Relaxed structures: Cd0.4375Mg0.5625Se0.3125Te0.6875/Cd0.4375Mg0.5625Se0.625Te0.375 on Zn0.25Cd0.75Te(001)

Each layer is strained to the substrate's lattice, and an alloy is one quasirandom cell.

A superlattice of the two layers (Cd21Mg27Se19Te29), relaxed in r2SCAN:
96
Lattice="9.0764 0 0 0 9.0764 0 0 0 36.0794" pbc="T T T"
Mg 4.565 0.009 0.608
Mg 4.634 4.536 0.674
Cd 9.055 0.029 0.847
Mg 8.965 4.519 0.922
Te 2.33 4.54 2.24
Se 6.734 4.571 2.224
Te 2.374 9.072 2.309
Te 6.707 9.052 2.368
Mg 2.311 2.287 3.825
Cd 6.742 2.4 3.831
Mg 6.764 6.64 3.786
Mg 2.299 6.785 3.85
Te 0.031 2.357 5.372
Te 9.064 6.725 5.367
Te 4.483 2.357 5.512
Te 4.54 6.721 5.457
Cd 0.01 0.01 6.912
Cd 4.521 9.06 7.018
Mg 0.141 4.537 7.079
Mg 4.382 4.563 7.181
Te 6.83 4.513 8.494
Te 6.84 0.016 8.6
Se 2.227 4.568 8.594
Te 2.227 9.053 8.663
Mg 2.139 6.655 10.109
Cd 6.887 6.765 10.148
Cd 6.817 2.305 10.211
Cd 2.248 2.379 10.166
Se 4.53 2.341 11.626
Se 0.002 2.357 11.631
Se 0.044 6.703 11.596
Te 4.486 6.749 11.607
Mg 4.52 0.123 12.917
Cd 0.033 9.065 12.908
Mg 8.965 4.537 13.018
Mg 4.654 4.43 13.132
Te 2.236 4.524 14.52
Se 6.843 4.554 14.511
Te 6.791 9.046 14.487
Te 2.3 0.01 14.556
Cd 6.858 2.328 16.041
Mg 6.829 6.686 15.99
Mg 2.235 2.285 16.108
Mg 2.26 6.786 16.098
Te 4.529 2.309 17.634
Te 4.57 6.787 17.605
Te 0.021 2.274 17.74
Te 9.058 6.816 17.672
Mg 4.541 4.562 19.226
Cd 4.499 0 19.25
Cd 0.009 4.57 19.372
Cd 0.06 9.062 19.395
Se 2.335 0.032 20.835
Te 6.759 0.025 20.921
Te 2.365 4.508 20.903
Te 6.722 4.501 20.901
Mg 2.431 2.113 22.354
Cd 2.397 6.927 22.37
Mg 6.65 2.268 22.533
Cd 6.676 6.795 22.519
Te 0.048 2.284 23.792
Se 4.488 2.223 23.927
Te 0.045 6.801 23.92
Se 4.486 6.843 24.037
Mg 4.419 4.515 25.217
Mg 4.538 0.018 25.346
Mg 0.128 4.5 25.429
Cd 9.065 0.049 25.47
Se 2.354 0.062 26.729
Se 2.327 4.471 26.723
Te 6.763 4.531 26.745
Se 6.718 0.015 26.772
Cd 2.288 6.817 28.031
Mg 2.29 2.255 28.068
Mg 6.794 2.15 28.187
Mg 6.801 6.934 28.161
Se 0.044 2.223 29.356
Se 4.5 2.269 29.389
Se 4.554 6.826 29.441
Se 0.001 6.855 29.418
Mg 4.531 4.537 30.613
Cd 4.422 0.023 30.842
Cd 0.017 4.522 30.77
Cd 0.138 0.021 30.892
Te 2.362 4.494 32.313
Te 6.726 4.482 32.277
Te 6.791 0.042 32.35
Se 2.31 0.043 32.455
Mg 2.411 2.194 33.888
Mg 6.676 2.28 33.945
Cd 2.382 6.84 33.873
Cd 6.7 6.78 33.883
Te 0.006 2.326 35.317
Se 4.542 2.281 35.385
Se 4.548 6.799 35.449
Te 9.075 6.762 35.386
